Relaxed structures from a DFT study of Cr on Mo's site beside a vacancy of Te in free-standing monolayer 2H-MoTe2

They can include metastable forms and reference structures, such as a clean host or a free molecule. Learned potentials proposed many of the starting structures, and made any amorphous part.

A slab (CrMo35Te71, charge +2, net moment 2 μB), relaxed in r2SCAN+rVV10:
107
Lattice="21.2375 0 0 -10.6187 18.3922 0 0 0 20" pbc="T T F"
Te 3.584 2.029 8.099
Te 17.646 2.035 8.104
Te -1.769 5.146 8.081
Te 1.764 5.142 8.092
Te -8.822 17.383 8.142
Te 7.115 2.039 8.172
Te 10.616 2.049 8.215
Te 14.122 2.042 8.173
Te 8.847 5.115 8.191
Te 12.381 5.117 8.201
Te -3.55 8.204 8.178
Te 3.545 8.207 8.171
Te 7.075 8.181 8.195
Te 10.616 8.178 8.209
Te 14.155 8.183 8.191
Te -5.305 11.246 8.212
Te -1.766 11.25 8.19
Te 5.306 11.246 8.208
Te 8.849 11.242 8.203
Te 12.384 11.242 8.203
Te 1.765 11.253 8.191
Te -7.076 14.298 8.196
Te -3.536 14.308 8.198
Te 0.001 14.309 8.211
Te 3.54 14.308 8.201
Te 7.079 14.303 8.197
Te 10.622 14.316 8.201
Te -5.296 17.387 8.239
Te -1.758 17.366 8.193
Te 1.765 17.372 8.201
Te 5.291 17.382 8.217
Te 8.822 17.397 8.172
Te 5.276 5.1 8.292
Te 15.953 5.106 8.281
Te 0.001 8.145 8.287
Mo 7.128 0.033 10.001
Mo 14.136 0.03 10.001
Mo 3.518 0.068 9.997
Mo 17.671 0.07 9.997
Te -0.004 2 9.985
Mo 5.333 2.938 10.001
Mo 15.895 2.96 10.001
Mo 8.835 3.078 10.003
Mo 12.397 3.071 10.003
Mo 2.204 3.324 9.998
Mo 19.032 3.343 9.999
Mo -0.009 5.969 10
Mo 10.607 6.13 10.003
Mo -3.422 6.194 10.001
Mo 3.412 6.21 10.001
Mo 7.113 6.156 10.002
Mo 14.131 6.16 10.002
Mo -1.829 9.227 10.002
Mo 1.833 9.229 10.002
Mo 5.302 9.193 10.002
Mo 8.84 9.199 10.002
Mo 12.394 9.199 10.002
Mo 15.923 9.19 10.002
Mo -3.522 12.27 10.002
Mo -0.002 12.257 10.002
Mo 3.528 12.266 10.002
Mo 7.079 12.263 10.001
Mo 10.616 12.277 10
Mo 14.154 12.259 10.001
Mo -8.835 15.334 9.998
Mo -5.31 15.312 10
Mo -1.775 15.333 10.002
Mo 1.778 15.332 10.002
Mo 5.312 15.326 10
Mo 8.843 15.328 9.998
Cr 10.648 17.827 9.994
Mo -0.003 18.386 10.002
Te 5.275 5.098 11.711
Te 15.954 5.105 11.722
Te 0.001 8.143 11.716
Te 7.114 2.039 11.832
Te 10.616 2.049 11.79
Te 14.124 2.042 11.83
Te 8.847 5.114 11.814
Te 12.381 5.117 11.805
Te -3.55 8.203 11.825
Te 3.544 8.206 11.833
Te 7.075 8.182 11.81
Te 10.616 8.179 11.796
Te 14.155 8.183 11.814
Te -5.305 11.246 11.792
Te -1.767 11.25 11.814
Te 5.306 11.247 11.795
Te 8.849 11.244 11.799
Te 12.384 11.244 11.8
Te 1.766 11.253 11.813
Te -7.077 14.3 11.803
Te -3.538 14.309 11.805
Te 0.001 14.309 11.793
Te 3.541 14.309 11.802
Te 7.081 14.306 11.803
Te 10.622 14.318 11.796
Te -8.825 17.386 11.85
Te -5.299 17.388 11.76
Te -1.759 17.366 11.81
Te 1.766 17.372 11.803
Te 5.294 17.383 11.782
Te 8.825 17.401 11.82
Te 3.581 2.027 11.898
Te 17.65 2.033 11.894
Te -1.768 5.142 11.919
Te 1.762 5.139 11.908

A slab (CrMo35Te71, charge +2, net moment 4 μB), relaxed in r2SCAN+rVV10:
107
Lattice="21.2375 0 0 -10.6187 18.3922 0 0 0 20" pbc="T T F"
Te 7.071 2.048 8.129
Te 10.622 2.05 8.129
Te 14.178 2.047 8.144
Te -1.73 5.077 8.104
Te 1.737 5.08 8.128
Te 8.85 5.109 8.122
Te 12.399 5.11 8.127
Te -3.534 8.162 8.136
Te 3.54 8.17 8.12
Te 7.08 8.178 8.114
Te 10.623 8.178 8.113
Te 14.163 8.176 8.114
Te -5.305 11.248 8.124
Te -1.767 11.237 8.125
Te 1.769 11.24 8.126
Te 5.312 11.244 8.123
Te 8.856 11.248 8.129
Te 12.387 11.248 8.127
Te -3.549 14.318 8.137
Te 0.002 14.312 8.133
Te 3.551 14.314 8.14
Te -1.775 17.379 8.14
Te 1.777 17.382 8.142
Te 3.475 2.052 8.184
Te 17.775 2.054 8.198
Te 5.291 5.103 8.157
Te 15.962 5.101 8.163
Te 0.006 8.131 8.18
Te -7.095 14.326 8.157
Te 7.096 14.323 8.153
Te 10.626 14.334 8.16
Te -8.894 17.444 8.21
Te -5.335 17.402 8.184
Te 5.321 17.386 8.168
Te 8.901 17.447 8.254
Mo 7.089 0.028 9.946
Mo 10.618 0.013 9.932
Mo 5.306 3.042 9.945
Mo 8.843 3.067 9.926
Mo 12.394 3.068 9.93
Mo -3.47 6.119 9.945
Mo 3.491 6.139 9.932
Mo 7.085 6.142 9.919
Mo 10.621 6.141 9.915
Mo 14.168 6.143 9.924
Mo -1.785 9.2 9.932
Mo 1.799 9.199 9.928
Mo 5.311 9.193 9.919
Mo 8.854 9.192 9.915
Mo 12.393 9.194 9.916
Mo 15.921 9.198 9.92
Mo -3.532 12.264 9.925
Mo -0.002 12.262 9.926
Mo 3.541 12.257 9.925
Mo 7.079 12.256 9.928
Mo 10.624 12.272 9.936
Mo 14.161 12.252 9.928
Mo -5.312 15.332 9.949
Mo -1.772 15.329 9.932
Mo 1.772 15.331 9.933
Mo 3.515 0.026 10.008
Mo 14.161 0.012 9.951
Mo 17.677 0.008 10.005
Mo 15.939 3.055 9.96
Mo 1.843 3.183 10.031
Mo -0.01 6.037 9.971
Mo -8.852 15.334 9.983
Mo 5.314 15.334 9.95
Mo 8.857 15.311 9.98
Mo -1.867 3.25 10.06
Cr 10.675 18.048 10.152
Te -0.01 1.983 11.503
Te 7.092 2.06 11.749
Te 10.619 2.056 11.728
Te 14.145 2.056 11.748
Te 5.307 5.121 11.708
Te 8.854 5.119 11.716
Te 12.389 5.121 11.717
Te 15.937 5.124 11.723
Te -3.549 8.189 11.726
Te 0.007 8.172 11.704
Te 3.554 8.185 11.733
Te 7.085 8.179 11.718
Te 10.623 8.177 11.716
Te 14.157 8.182 11.724
Te -5.302 11.239 11.722
Te -1.767 11.243 11.729
Te 1.77 11.243 11.726
Te 5.309 11.233 11.722
Te 8.851 11.229 11.72
Te 12.392 11.23 11.723
Te -7.063 14.278 11.746
Te -3.533 14.301 11.733
Te 0.001 14.305 11.727
Te 3.534 14.296 11.731
Te 7.066 14.276 11.75
Te -1.761 17.374 11.733
Te 1.76 17.374 11.734
Te 17.666 2.046 11.814
Te 3.563 2.067 11.802
Te 1.795 5.15 11.822
Te 10.624 14.281 11.769
Te 8.789 17.317 11.846
Te -5.282 17.375 11.75
Te 5.274 17.359 11.77
Te -1.785 5.18 11.875
Te -8.774 17.31 11.896

A slab (CrMo35Te71, charge +2, net moment 2 μB), relaxed in r2SCAN+rVV10:
107
Lattice="21.2375 0 0 -10.6187 18.3922 0 0 0 20" pbc="T T F"
Te 14.055 1.949 8.112
Te 3.489 2.085 8.146
Te 1.792 5.176 8.097
Te -3.499 8.313 8.12
Te 17.615 1.844 8.178
Te 10.594 2.044 8.211
Te 7.059 2.067 8.196
Te 5.326 5.119 8.227
Te 8.889 5.115 8.191
Te 12.471 5.083 8.208
Te -1.633 5.248 8.18
Te 14.233 8.124 8.206
Te 3.572 8.19 8.205
Te 7.119 8.178 8.2
Te 10.673 8.153 8.207
Te 0.024 8.265 8.185
Te 5.329 11.23 8.185
Te 8.879 11.223 8.197
Te 12.412 11.213 8.198
Te -5.311 11.264 8.207
Te -1.764 11.309 8.192
Te 1.78 11.256 8.205
Te -7.102 14.317 8.196
Te -3.57 14.338 8.197
Te -0.031 14.321 8.191
Te 3.515 14.269 8.194
Te 7.078 14.268 8.21
Te 10.634 14.289 8.199
Te 1.707 17.333 8.202
Te 5.199 17.279 8.163
Te 8.792 17.339 8.179
Te -8.894 17.412 8.155
Te -5.366 17.413 8.231
Te -1.814 17.384 8.19
Te 16.15 4.987 8.309
Mo 7.057 0.035 9.998
Mo 3.45 0.092 9.999
Te -0.357 2.257 10
Mo 15.753 2.767 9.997
Mo 12.413 3.03 9.997
Mo 5.268 3.056 9.999
Mo 8.829 3.087 9.998
Mo 1.984 3.307 10.001
Mo 18.234 3.771 9.998
Mo 3.505 6.137 9.999
Mo 7.125 6.135 9.998
Mo 10.675 6.101 9.997
Mo 14.266 6.075 9.997
Mo 0.195 6.251 9.999
Mo -3.345 6.421 9.998
Mo -5.257 9.201 9.997
Mo 1.791 9.207 9.998
Mo 5.337 9.204 9.998
Mo 8.894 9.185 9.997
Mo 12.455 9.164 9.997
Mo -1.762 9.272 9.998
Mo 3.563 12.243 9.997
Mo 7.09 12.22 9.997
Mo 10.646 12.242 9.997
Mo -3.541 12.298 9.998
Mo 0.001 12.295 9.997
Mo 14.151 12.271 9.998
Mo -5.348 15.341 9.998
Mo -1.8 15.349 9.997
Mo 1.742 15.294 9.997
Mo 5.271 15.288 9.997
Mo 8.862 15.284 9.997
Mo -8.86 15.355 9.998
Cr 10.598 17.992 9.999
Mo 6.943 18.204 9.997
Mo -0.047 18.381 9.997
Mo 3.48 18.359 9.997
Te 16.149 4.987 11.686
Te 17.614 1.844 11.817
Te 10.594 2.044 11.783
Te 7.06 2.067 11.801
Te 5.327 5.12 11.771
Te 8.89 5.115 11.805
Te 12.471 5.083 11.786
Te -1.635 5.248 11.817
Te 14.233 8.123 11.788
Te 3.572 8.191 11.792
Te 7.119 8.178 11.795
Te 10.674 8.153 11.787
Te 0.024 8.266 11.812
Te 5.329 11.231 11.809
Te 8.879 11.223 11.798
Te 12.412 11.212 11.797
Te -5.311 11.264 11.788
Te -1.764 11.309 11.804
Te 1.781 11.257 11.791
Te -7.102 14.316 11.8
Te -3.569 14.338 11.799
Te -0.031 14.321 11.804
Te 3.516 14.269 11.8
Te 7.077 14.268 11.784
Te 10.633 14.289 11.796
Te 1.708 17.333 11.792
Te 5.198 17.279 11.83
Te 8.79 17.338 11.816
Te -8.894 17.411 11.842
Te -5.365 17.412 11.766
Te -1.813 17.383 11.805
Te 14.055 1.949 11.882
Te 3.49 2.084 11.854
Te 1.793 5.178 11.903
Te -3.5 8.313 11.875

A slab (CrMo35Te71, net moment 2 μB), relaxed in r2SCAN+rVV10:
107
Lattice="21.2375 0 0 -10.6187 18.3922 0 0 0 20" pbc="T T F"
Te 3.589 2.027 8.098
Te 17.645 2.028 8.097
Te -1.772 5.129 8.096
Te 1.769 5.129 8.098
Te 7.116 2.039 8.168
Te 10.617 2.047 8.229
Te 14.118 2.04 8.168
Te 8.847 5.119 8.188
Te 12.387 5.119 8.189
Te -3.545 8.201 8.168
Te 3.543 8.201 8.168
Te 7.079 8.183 8.186
Te 10.617 8.186 8.231
Te 14.156 8.183 8.185
Te -5.305 11.242 8.232
Te -1.765 11.242 8.183
Te 1.763 11.242 8.183
Te 5.303 11.242 8.231
Te 8.848 11.256 8.193
Te 12.387 11.256 8.193
Te -7.056 14.298 8.173
Te -3.53 14.303 8.19
Te -0.001 14.301 8.226
Te 3.528 14.303 8.19
Te 7.054 14.299 8.173
Te -8.813 17.39 8.157
Te -1.761 17.365 8.187
Te 1.759 17.366 8.188
Te 8.812 17.394 8.16
Te 5.279 5.098 8.298
Te 15.956 5.098 8.298
Te -0.001 8.131 8.295
Te 10.618 14.353 8.27
Te -5.295 17.378 8.253
Te 5.291 17.378 8.25
Mo 7.139 0.035 9.999
Mo 14.098 0.035 9.999
Mo 3.534 0.089 10.001
Mo 17.694 0.09 10.001
Te -0.003 1.986 10.013
Mo 5.338 2.932 9.999
Mo 15.895 2.932 9.999
Mo 8.825 3.086 9.998
Mo 12.409 3.085 9.998
Mo 2.204 3.303 10
Mo 19.026 3.305 10
Mo -0.002 5.95 10
Mo 10.617 6.109 9.998
Mo -3.415 6.21 9.999
Mo 3.413 6.21 9.999
Mo 7.118 6.165 9.998
Mo 14.117 6.166 9.998
Mo -1.834 9.227 9.998
Mo 1.832 9.227 9.998
Mo 5.305 9.164 9.998
Mo 8.819 9.222 9.998
Mo 12.416 9.222 9.998
Mo 15.93 9.164 9.998
Mo -0.001 12.23 9.998
Mo 10.618 12.246 9.999
Mo -3.502 12.276 9.998
Mo 3.501 12.276 9.998
Mo 7.093 12.284 9.998
Mo 14.142 12.284 9.998
Mo -5.303 15.28 9.999
Mo -1.788 15.339 9.998
Mo 1.786 15.339 9.998
Mo 5.3 15.283 9.999
Mo -8.739 15.36 10.001
Mo 8.739 15.36 10.001
Cr 10.622 17.804 10.004
Mo -0.002 18.362 9.998
Te 5.279 5.099 11.7
Te 15.956 5.099 11.699
Te -0.001 8.132 11.703
Te 10.618 14.351 11.729
Te -5.293 17.377 11.746
Te 5.289 17.377 11.749
Te 7.117 2.04 11.829
Te 10.617 2.047 11.767
Te 14.117 2.04 11.83
Te 8.848 5.119 11.807
Te 12.387 5.119 11.807
Te -3.545 8.201 11.828
Te 3.543 8.201 11.829
Te 7.079 8.183 11.81
Te 10.617 8.186 11.764
Te 14.156 8.183 11.81
Te -5.305 11.241 11.765
Te -1.765 11.242 11.813
Te 1.763 11.242 11.813
Te 5.303 11.242 11.765
Te 8.848 11.255 11.803
Te 12.387 11.255 11.803
Te -7.055 14.296 11.826
Te -3.529 14.302 11.807
Te -0.001 14.3 11.771
Te 3.527 14.303 11.807
Te 7.053 14.297 11.825
Te -8.81 17.387 11.848
Te -1.76 17.365 11.81
Te 1.758 17.366 11.809
Te 8.809 17.391 11.844
Te 3.59 2.028 11.903
Te 17.644 2.028 11.904
Te -1.773 5.131 11.903
Te 1.77 5.131 11.902

A slab (CrMo35Te71, net moment 4 μB), relaxed in r2SCAN+rVV10:
107
Lattice="21.2375 0 0 -10.6187 18.3922 0 0 0 20" pbc="T T F"
Te 3.573 2.014 8.108
Te 17.627 2.028 8.127
Te 1.756 5.125 8.11
Te -1.783 5.151 8.086
Te -8.778 17.348 8.114
Te 7.109 2.035 8.173
Te 10.609 2.046 8.22
Te 14.121 2.045 8.191
Te 8.839 5.115 8.194
Te 12.379 5.118 8.197
Te -3.549 8.207 8.177
Te 3.542 8.199 8.172
Te 7.073 8.177 8.192
Te 10.609 8.181 8.221
Te 14.149 8.185 8.193
Te -5.299 11.241 8.219
Te -1.76 11.243 8.189
Te 1.77 11.246 8.188
Te 5.307 11.242 8.219
Te 12.388 11.245 8.199
Te 8.846 11.251 8.202
Te -7.051 14.28 8.183
Te -3.525 14.301 8.194
Te 0.004 14.301 8.219
Te 3.543 14.308 8.204
Te 7.081 14.312 8.19
Te 10.636 14.327 8.235
Te -1.757 17.361 8.19
Te 1.76 17.368 8.195
Te 5.272 17.367 8.2
Te 8.83 17.427 8.222
Te 5.268 5.089 8.295
Te 15.94 5.126 8.263
Te 0.002 8.138 8.285
Te -5.291 17.375 8.258
Mo 7.145 0.029 10.001
Mo 14.127 0.007 10
Mo 3.508 0.056 10.001
Mo 17.6 0.057 10
Te -0.028 1.949 10.009
Mo 5.325 2.925 10
Mo 15.893 3.011 10
Mo 8.825 3.078 10
Mo 12.383 3.08 10
Mo 2.176 3.284 10.002
Mo 19.046 3.353 10.001
Mo -0.017 5.973 10
Mo 10.608 6.117 10
Mo -3.458 6.205 9.999
Mo 3.413 6.205 9.999
Mo 7.103 6.155 10
Mo 14.125 6.161 9.999
Mo -1.823 9.223 9.999
Mo 1.828 9.227 9.999
Mo 5.303 9.175 9.999
Mo 8.824 9.211 9.999
Mo 12.396 9.21 9.999
Mo 15.926 9.183 9.999
Mo 0.004 12.24 9.999
Mo -7.08 12.262 10
Mo -3.508 12.27 10
Mo 3.521 12.268 9.999
Mo 7.081 12.278 10
Mo 10.623 12.256 10
Mo -8.764 15.328 10
Mo -5.298 15.279 10
Mo -1.777 15.333 10
Mo 1.78 15.336 10
Mo 5.318 15.328 10
Mo 8.817 15.331 10
Cr 10.761 17.781 10.001
Mo -0.003 18.372 10
Te 5.268 5.09 11.705
Te 15.94 5.126 11.735
Te 0.002 8.139 11.714
Te -5.291 17.375 11.743
Te 7.11 2.036 11.827
Te 10.609 2.046 11.779
Te 14.121 2.045 11.808
Te 8.839 5.115 11.806
Te 12.379 5.118 11.802
Te -3.55 8.207 11.821
Te 3.542 8.2 11.826
Te 7.073 8.178 11.807
Te 10.609 8.181 11.778
Te 14.149 8.185 11.805
Te -5.299 11.24 11.78
Te -1.76 11.242 11.81
Te 1.77 11.246 11.81
Te 5.307 11.241 11.779
Te 12.388 11.244 11.8
Te 8.846 11.251 11.797
Te -7.051 14.28 11.817
Te -3.524 14.3 11.807
Te 0.005 14.301 11.781
Te 3.543 14.308 11.795
Te 7.08 14.311 11.809
Te 10.635 14.326 11.765
Te -1.756 17.361 11.811
Te 1.761 17.368 11.804
Te 5.272 17.366 11.799
Te 8.829 17.427 11.778
Te 3.575 2.015 11.895
Te 17.626 2.028 11.873
Te 1.758 5.128 11.891
Te -1.786 5.153 11.914
Te -8.778 17.346 11.889

A slab (CrMo35Te71, net moment 2 μB), relaxed in r2SCAN+rVV10:
107
Lattice="21.2375 0 0 -10.6187 18.3922 0 0 0 20" pbc="T T F"
Te 3.617 2.037 8.109
Te 17.656 2.01 8.12
Te -1.769 5.132 8.103
Te 1.776 5.127 8.096
Te 8.758 17.35 8.118
Te 7.13 2.043 8.178
Te 10.63 2.049 8.221
Te 14.129 2.042 8.179
Te 8.859 5.121 8.197
Te 12.396 5.121 8.193
Te -3.547 8.204 8.174
Te 3.543 8.198 8.174
Te 7.085 8.186 8.19
Te 10.624 8.188 8.223
Te 14.159 8.186 8.194
Te -5.309 11.249 8.22
Te -1.77 11.243 8.189
Te 1.757 11.239 8.187
Te 5.295 11.234 8.224
Te 8.848 11.251 8.2
Te 12.389 11.261 8.203
Te -7.074 14.319 8.188
Te -3.54 14.308 8.203
Te -0.005 14.299 8.219
Te 3.52 14.296 8.194
Te 7.044 14.278 8.182
Te 10.604 14.343 8.247
Te -8.824 17.442 8.225
Te -5.269 17.376 8.206
Te -1.756 17.368 8.196
Te 1.756 17.362 8.189
Te 5.291 5.114 8.283
Te 15.961 5.101 8.284
Te -0.001 8.129 8.288
Te 5.277 17.367 8.252
Mo 7.12 0.021 10
Mo 14.094 0.026 10.001
Mo 17.701 0.041 10.002
Mo 3.649 0.092 10.001
Te 0.028 1.947 10.003
Mo 5.359 2.969 10
Mo 15.91 2.955 10.001
Mo 8.85 3.079 10
Mo 12.408 3.086 10
Mo 2.207 3.308 10
Mo 19.07 3.299 10.001
Mo 0.01 5.958 10
Mo 10.629 6.122 9.999
Mo -3.431 6.208 10
Mo 3.427 6.201 9.999
Mo 7.116 6.168 9.999
Mo 14.133 6.16 10
Mo -1.828 9.222 9.999
Mo 1.824 9.221 9.999
Mo 5.306 9.169 9.999
Mo 8.833 9.214 10
Mo 12.409 9.221 10
Mo 15.931 9.184 10
Mo -0.004 12.237 10
Mo -7.081 12.287 10.001
Mo -3.52 12.27 10
Mo 3.5 12.266 10
Mo 7.076 12.263 10.001
Mo 10.613 12.262 10.001
Mo -8.795 15.344 10.003
Mo -5.31 15.328 10.001
Mo -1.78 15.335 10
Mo 1.774 15.333 10
Mo 5.291 15.276 10.002
Mo 8.746 15.33 10.004
Cr 10.482 17.732 10.005
Mo 0.006 18.374 10
Te 5.291 5.114 11.715
Te 15.961 5.102 11.716
Te -0.001 8.13 11.711
Te 7.13 2.043 11.822
Te 10.63 2.049 11.779
Te 14.129 2.042 11.822
Te 8.859 5.122 11.802
Te 12.396 5.121 11.807
Te -3.546 8.204 11.825
Te 3.543 8.198 11.825
Te 7.084 8.185 11.809
Te 10.624 8.187 11.777
Te 14.159 8.186 11.806
Te -5.308 11.248 11.781
Te -1.77 11.243 11.81
Te 1.757 11.238 11.813
Te 5.294 11.233 11.776
Te 8.848 11.25 11.801
Te 12.39 11.26 11.799
Te -7.072 14.318 11.814
Te -3.539 14.307 11.798
Te -0.005 14.298 11.781
Te 3.519 14.295 11.807
Te 7.042 14.277 11.822
Te 10.605 14.342 11.758
Te -8.822 17.442 11.781
Te -5.268 17.376 11.796
Te -1.756 17.368 11.804
Te 1.755 17.362 11.812
Te 5.276 17.367 11.752
Te 3.618 2.039 11.892
Te 17.657 2.012 11.883
Te -1.77 5.133 11.897
Te 1.777 5.128 11.904
Te 8.756 17.35 11.889

A slab (CrMo35Te71, net moment 2 μB), relaxed in r2SCAN+rVV10:
107
Lattice="21.2375 0 0 -10.6187 18.3922 0 0 0 20" pbc="T T F"
Te -8.785 17.317 8.129
Te 8.777 17.31 8.121
Te 3.57 2.072 8.179
Te 7.096 2.056 8.249
Te 17.685 2.074 8.202
Te -1.791 5.133 8.177
Te 1.791 5.148 8.157
Te -7.052 14.278 8.232
Te 7.052 14.274 8.232
Te -5.283 17.371 8.245
Te 5.284 17.369 8.247
Te 10.622 2.055 8.284
Te 14.151 2.058 8.256
Te 5.308 5.121 8.285
Te 8.852 5.121 8.279
Te 12.391 5.121 8.283
Te 15.932 5.12 8.288
Te -3.545 8.179 8.266
Te 0.001 8.169 8.283
Te 3.549 8.188 8.256
Te 7.084 8.181 8.273
Te 10.62 8.179 8.293
Te 14.157 8.18 8.278
Te -5.303 11.233 8.283
Te -1.767 11.239 8.263
Te 1.769 11.242 8.261
Te 5.304 11.233 8.28
Te 8.847 11.236 8.269
Te 12.393 11.237 8.272
Te -3.528 14.3 8.26
Te 0.002 14.304 8.274
Te 3.53 14.3 8.259
Te 10.62 14.3 8.259
Te -1.758 17.374 8.257
Te 1.764 17.375 8.26
Te 0.013 1.951 8.442
Cr 10.605 18.063 9.844
Mo 1.831 3.174 9.942
Mo 3.536 0.046 9.983
Mo 7.096 0.017 10.045
Mo 14.149 0.017 10.049
Mo 17.709 0.033 9.985
Mo 5.305 3.042 10.038
Mo 15.938 3.051 10.05
Mo -1.791 3.158 9.959
Mo 0.003 6.045 10.016
Mo 3.484 6.143 10.048
Mo -8.802 15.332 10.011
Mo -5.311 15.317 10.041
Mo 5.312 15.316 10.042
Mo 8.801 15.332 10.01
Mo 8.839 3.076 10.069
Mo 12.403 3.075 10.072
Mo -3.491 6.133 10.061
Mo 7.085 6.148 10.071
Mo 10.62 6.13 10.081
Mo 14.159 6.146 10.077
Mo -1.786 9.199 10.06
Mo 1.792 9.202 10.056
Mo 5.309 9.184 10.071
Mo 8.841 9.205 10.077
Mo 12.398 9.205 10.079
Mo 15.93 9.184 10.075
Mo -7.078 12.269 10.064
Mo -3.525 12.264 10.065
Mo 0.002 12.251 10.063
Mo 3.528 12.265 10.064
Mo 7.08 12.266 10.063
Mo 10.618 12.258 10.057
Mo -1.772 15.335 10.059
Mo 1.777 15.335 10.059
Mo 0.003 18.389 10.064
Te 3.461 2.061 11.803
Te 17.782 2.055 11.8
Te 5.282 5.101 11.822
Te 15.953 5.103 11.84
Te 0.004 8.128 11.806
Te -7.082 14.326 11.849
Te 0.001 14.308 11.848
Te 7.083 14.321 11.848
Te 10.62 14.352 11.797
Te -5.336 17.396 11.8
Te 5.338 17.392 11.804
Te 8.891 17.439 11.762
Te -8.897 17.452 11.752
Te 7.063 2.045 11.855
Te 10.619 2.047 11.854
Te 14.176 2.045 11.86
Te -1.723 5.066 11.855
Te 1.734 5.064 11.852
Te 8.841 5.112 11.872
Te 12.395 5.112 11.874
Te -3.529 8.165 11.865
Te 3.531 8.165 11.861
Te 7.076 8.179 11.876
Te 10.619 8.183 11.868
Te 14.162 8.181 11.879
Te -5.305 11.246 11.855
Te -1.765 11.235 11.863
Te 1.768 11.235 11.862
Te 5.306 11.243 11.854
Te 8.851 11.257 11.865
Te 12.388 11.259 11.864
Te -3.544 14.316 11.851
Te 3.546 14.315 11.852
Te -1.776 17.377 11.855
Te 1.779 17.377 11.856

A slab (CrMo35Te71, net moment 6 μB), relaxed in r2SCAN+rVV10:
107
Lattice="21.2375 0 0 -10.6187 18.3922 0 0 0 20" pbc="T T F"
Te 3.589 2.01 8.143
Te 17.649 2.008 8.147
Te 1.769 5.148 8.098
Te -1.772 5.151 8.095
Te 7.101 2.047 8.202
Te 10.618 2.049 8.201
Te 14.136 2.048 8.202
Te 5.288 5.123 8.245
Te 8.848 5.119 8.204
Te 12.388 5.119 8.204
Te 15.947 5.124 8.243
Te -3.549 8.203 8.187
Te 3.546 8.202 8.187
Te 7.081 8.185 8.199
Te 10.618 8.183 8.208
Te 14.154 8.185 8.199
Te -5.302 11.24 8.205
Te -1.766 11.244 8.194
Te 1.763 11.243 8.194
Te 5.299 11.239 8.205
Te 8.845 11.247 8.209
Te 12.39 11.247 8.209
Te -7.061 14.287 8.193
Te -3.532 14.3 8.209
Te -0.001 14.3 8.205
Te 3.528 14.298 8.209
Te 7.057 14.285 8.193
Te 10.618 14.318 8.216
Te 5.251 17.35 8.188
Te -8.768 17.373 8.19
Te -5.255 17.352 8.19
Te -1.756 17.368 8.2
Te 1.754 17.368 8.2
Te 8.76 17.368 8.186
Te -0.001 8.148 8.267
Mo 3.662 0.021 10
Mo 10.618 0.005 9.999
Mo 17.573 0.012 10
Te -0.002 1.89 10.002
Mo 5.322 3.034 10
Mo 15.915 3.036 10
Mo 8.858 3.073 9.999
Mo 12.378 3.072 9.999
Mo 2.14 3.334 10
Mo 19.098 3.342 10
Mo -0.001 6.008 10
Mo 10.618 6.137 10
Mo -3.47 6.187 10
Mo 3.467 6.186 10
Mo 7.087 6.153 10
Mo 14.15 6.153 10
Mo -5.312 9.199 10
Mo -1.809 9.218 10
Mo 1.807 9.218 10
Mo 5.309 9.197 10
Mo 8.844 9.202 10.001
Mo 12.391 9.203 10.001
Mo -7.062 12.257 10.001
Mo -3.527 12.256 10.001
Mo -0.001 12.254 10
Mo 3.523 12.255 10.001
Mo 7.059 12.255 10.001
Mo 10.618 12.269 10.002
Mo -8.803 15.292 10.002
Mo -5.305 15.323 10.001
Mo -1.763 15.329 10
Mo 1.76 15.328 10
Mo 5.301 15.322 10.001
Mo 8.8 15.29 10.001
Cr 10.612 17.7 10.001
Mo -3.515 18.388 10
Mo 3.515 18.388 10
Te -0.001 8.148 11.734
Te 7.101 2.048 11.797
Te 10.618 2.05 11.797
Te 14.136 2.048 11.797
Te 5.288 5.123 11.755
Te 8.848 5.119 11.796
Te 12.388 5.119 11.795
Te 15.948 5.124 11.756
Te -3.549 8.203 11.813
Te 3.546 8.202 11.814
Te 7.081 8.184 11.802
Te 10.618 8.182 11.793
Te 14.154 8.185 11.802
Te -5.301 11.24 11.797
Te -1.765 11.243 11.806
Te 1.762 11.243 11.807
Te 5.298 11.238 11.797
Te 8.845 11.246 11.793
Te 12.39 11.246 11.793
Te -7.061 14.287 11.81
Te -3.531 14.3 11.792
Te -0.001 14.3 11.795
Te 3.528 14.298 11.792
Te 7.057 14.285 11.809
Te 10.618 14.318 11.787
Te -8.767 17.373 11.812
Te -5.254 17.353 11.811
Te -1.756 17.369 11.8
Te 1.754 17.369 11.799
Te 5.25 17.35 11.812
Te 8.76 17.368 11.816
Te 3.59 2.011 11.858
Te 17.648 2.008 11.853
Te 1.77 5.148 11.903
Te -1.772 5.152 11.905
